Relaxed point defects in MgNb4O10 (P1)

Each is one defect in a periodic cell, named by the atoms that it adds and removes. Nearby atoms may have rearranged, and its site needn't be the most stable one. Unless it was free, the lattice is the bulk crystal's, which may come from another functional.

One interstitial H atom (HMg5Nb20O50, charge -1), loosely relaxed in r2SCAN:
76
Lattice="7.4833 1.5726 6.2622 2.5916 -7.1868 -6.2938 7.6394 4.0335 -6.2729" pbc="T T T"
Mg 10.213 -3.131 -12.514
O 9.286 -2.56 -10.435
O 10.97 -0.721 -9.166
Nb 10.051 -2.518 -8.241
O 9.059 -4.09 -8.015
O 8.513 -1.356 -8.039
O 13.519 -1.327 -7.952
O 9.027 1.523 -7.987
O 6.886 -5.127 -6.618
O 6.893 0.43 -6.618
O 5.816 -2.285 -6.491
O 10.844 -2.24 -6.535
O 12.062 0.479 -6.547
Mg 7.623 -1.547 -6.301
Mg 12.643 -1.464 -6.161
O 8.452 -3.078 -5.323
O 13.51 -3.058 -5.318
O 8.503 2.533 -5.304
O 3.999 -6.063 -5.218
O 8.977 -0.463 -5.237
O 14.105 -0.407 -5.178
Nb 2.623 -4.704 -4.922
Nb 7.428 -4.597 -4.871
Nb 7.589 0.897 -4.944
Nb 12.843 1.026 -4.75
Nb 5.048 -1.968 -4.47
Nb 10.13 -1.965 -4.508
Nb 15.163 -1.995 -4.514
Nb 10.123 3.58 -4.504
O 10.932 -3.898 -4.157
O 11.7 -0.955 -4.153
O 5.826 -3.912 -4.064
O 6.635 -0.934 -4.144
O 5.94 1.722 -4.114
O 11.075 1.762 -4.082
O 8.308 -4.738 -2.977
O 3.307 0.89 -2.896
O 8.388 0.856 -2.922
O 3.933 -1.824 -2.797
O 8.996 -1.834 -2.848
O 14.043 -1.836 -2.828
O 13.313 0.77 -2.776
O 9.032 3.767 -2.819
Nb 9.916 -3.706 -2.37
Nb 4.905 1.925 -2.353
Nb 14.96 1.907 -2.447
Nb 9.955 1.888 -2.342
Nb 4.843 -3.682 -2.228
Nb 2.333 -0.966 -1.977
Nb 7.439 -0.935 -1.968
Nb 12.471 4.677 -1.957
Nb 12.467 -0.962 -1.919
O 6.471 -2.498 -1.842
O 11.473 -2.537 -1.796
O 10.916 0.206 -1.669
O 5.912 0.276 -1.715
O 11.481 3.127 -1.741
O 9.373 -3.617 -0.369
O 3.147 -0.653 -0.271
O 8.265 -0.712 -0.281
O 9.317 2.004 -0.322
O 13.29 4.924 -0.251
Mg 4.93 0.117 -0.007
Mg 10.022 0.03 0.088
H 7.077 1.66 0.325
O 5.863 -1.386 0.705
O 10.971 -1.491 0.912
O 6.468 1.23 0.95
O 11.422 1.139 1.082
Nb 10.03 2.489 1.393
Nb 7.446 -0.593 1.748
O 4.114 0.626 2.073
O 9.053 0.578 2.112
O 8.505 -2.34 2.151
O 6.366 -0.258 3.431
O 8.291 1.811 4.543

One interstitial H atom (HMg12Nb48O120, charge +1), loosely relaxed in r2SCAN:
181
Lattice="7.6435 9.6444 -6.2582 -5.1915 3.1517 12.5583 12.5228 1.571 6.2538" pbc="T T T"
O 5.953 7.342 -4.133
O 9.035 9.401 -2.827
Nb 4.923 7.522 -2.353
Nb 7.466 10.284 -1.964
Nb 12.501 10.267 -1.973
O 6.461 8.74 -1.767
O 11.498 8.732 -1.773
O 5.928 5.864 -1.727
O 9.379 7.631 -0.354
O 8.262 4.943 -0.278
O 3.219 4.952 -0.264
O 4.339 7.629 -0.342
O 13.316 10.517 -0.266
O 18.343 10.549 -0.28
O 8.263 10.562 -0.264
Mg 5.037 5.641 0.016
Mg 10.075 5.645 0.008
O 5.919 4.12 0.927
O 15.994 9.725 0.929
O 10.963 9.766 0.941
O 1.363 1.135 1.045
O 6.408 6.749 1.048
O 11.449 6.756 1.042
O 5.943 9.742 0.954
Nb 10.076 8.118 1.343
Nb 15.112 8.101 1.34
Nb 5.038 2.498 1.36
Nb 5.037 8.113 1.356
Nb 17.62 10.809 1.748
Nb 2.497 5.21 1.763
Nb 7.536 5.209 1.754
Nb 12.626 10.724 1.774
Nb 7.545 10.821 1.77
O 4.066 0.635 2.129
O 3.363 3.316 2.141
O 8.398 3.312 2.128
O 4.073 6.247 2.137
O 14.147 6.241 2.111
O 9.108 6.255 2.117
O 3.366 8.925 2.148
O 8.408 8.93 2.135
O 13.442 8.885 2.164
O 5.785 2.451 3.345
O 10.822 8.067 3.344
O 15.863 8.061 3.335
O 0.751 2.453 3.357
O 6.438 5.374 3.441
O 11.468 5.367 3.431
O 5.788 8.069 3.354
O 11.484 10.976 3.422
O 16.516 10.974 3.43
O 1.409 5.373 3.46
O 6.453 11 3.455
Nb 2.325 3.488 3.906
Nb 7.368 3.494 3.903
Nb 2.331 9.102 3.922
Nb 7.364 9.103 3.908
Nb 12.391 9.087 3.938
Nb 4.861 6.247 4.3
Nb 9.903 6.253 4.293
Nb 14.931 6.254 4.293
Nb 4.869 11.863 4.316
Nb 9.922 11.875 4.285
Nb 14.951 11.856 4.294
O 8.373 1.838 4.528
O 3.883 4.686 4.535
O 8.891 4.712 4.503
O 13.934 4.706 4.482
O 3.331 7.438 4.548
O 8.374 7.453 4.542
O 3.872 10.314 4.511
O 8.907 10.341 4.465
O 13.94 10.315 4.486
O 3.345 1.843 4.565
O 13.397 7.436 4.562
O 1.747 3.613 5.934
O 6.726 3.563 5.925
O 11.813 3.582 5.906
O 1.739 9.198 5.933
O 6.787 9.201 5.921
O 11.809 9.197 5.934
O 0.62 6.519 6.02
O 5.659 6.525 6.003
O 10.699 6.52 5.997
O 5.672 12.134 6.018
O 10.712 12.133 5.992
O 15.755 12.13 5.995
Mg 2.419 1.631 6.3
Mg 7.479 1.599 6.261
Mg 12.517 1.598 6.261
Mg 2.436 7.219 6.284
Mg 7.48 7.218 6.279
Mg 12.511 7.211 6.302
H 4.505 3.198 6.5
O 3.937 2.786 7.18
O 3.294 5.681 7.211
O 8.354 5.694 7.194
O 13.399 5.692 7.204
O 3.326 11.303 7.222
O 8.37 11.305 7.205
O 13.408 11.306 7.2
O -1.218 2.722 7.331
O 8.844 2.709 7.294
O 3.805 8.311 7.322
O 8.85 8.319 7.321
O 13.892 8.323 7.318
Nb 7.478 4.071 7.613
Nb 12.508 4.066 7.605
Nb 2.432 9.685 7.632
Nb 7.478 9.686 7.626
Nb 12.521 9.687 7.629
Nb 2.28 4.158 7.665
Nb -0.125 6.811 8.04
Nb 4.942 6.786 8.03
Nb 9.975 6.779 8.027
Nb 4.945 12.392 8.048
Nb 9.985 12.387 8.033
Nb 15.024 12.392 8.026
O 1.553 2.206 8.309
O 6.502 2.198 8.372
O 11.546 2.206 8.379
O 0.667 4.87 8.424
O 5.79 4.879 8.382
O 10.838 4.882 8.398
O 1.464 7.814 8.404
O 6.508 7.822 8.398
O 11.553 7.814 8.397
O 5.805 10.495 8.418
O 10.845 10.494 8.413
O -1.867 4.042 9.634
O 3.179 4.018 9.551
O 8.219 4.024 9.603
O 3.186 9.628 9.629
O 8.231 9.635 9.625
O 13.271 9.637 9.62
O 3.827 6.932 9.706
O 8.877 6.942 9.712
O -1.212 6.965 9.735
O 8.885 12.553 9.718
O 13.927 12.554 9.713
Nb -0.313 5.079 10.229
Nb 4.773 5.062 10.166
Nb 9.804 5.058 10.172
Nb 4.761 10.667 10.189
Nb 9.811 10.671 10.187
Nb 2.268 7.823 10.58
Nb 7.305 7.826 10.569
Nb 12.348 7.821 10.564
Nb 12.355 13.437 10.572
O 6.299 6.274 10.75
O 0.733 3.42 10.802
O 5.767 3.403 10.795
O 10.812 3.405 10.8
O 1.265 6.273 10.758
O 11.346 6.276 10.759
O 5.773 9.016 10.822
O 10.819 9.015 10.818
O 11.347 11.895 10.772
O -0.869 5.164 12.216
O 4.18 5.159 12.176
O 9.222 5.159 12.183
O 9.222 10.767 12.202
O 8.101 8.089 12.274
Mg 4.885 3.179 12.542
Mg 9.929 3.179 12.545
Mg 9.913 8.783 12.55
Mg -0.152 3.179 12.552
O 5.762 7.273 13.475
O 10.795 7.273 13.474
O 1.214 4.287 13.59
O 6.253 4.289 13.577
O 11.297 9.896 13.582
Nb 4.872 5.647 13.881
Nb 9.906 5.648 13.884
Nb 7.377 8.356 14.305
O 3.913 3.785 14.655
O 8.958 3.783 14.653
O 8.24 6.459 14.677
O 5.628 5.603 15.881
Nb 7.204 6.635 16.452
O 8.215 4.979 17.079
